Relaxed surfaces of Sc4Te3I2 (P-3m1)

Miller indices refer to the conventional cell with roughly a = 4.1 Å, c = 17.0 Å. A slab's termination, or an adsorbate's site, needn't be the most stable one. Unless it was free, the lattice is the bulk crystal's, which may come from another functional.

A (0001) slab (2 I, 4 Sc and 3 Te atoms), relaxed in r2SCAN+rVV10:
9
Lattice="4.1467 0 0 -2.0733 3.5911 0 0 0 28.413" pbc="T T F"
I 2.073 1.197 7.446
Sc 0 0 9.258
Te 0 2.394 10.836
Sc 2.073 1.197 12.427
Te 0 0 14.206
Sc 0 2.394 15.986
Te 2.073 1.197 17.577
Sc 0 0 19.155
I 0 2.394 20.967
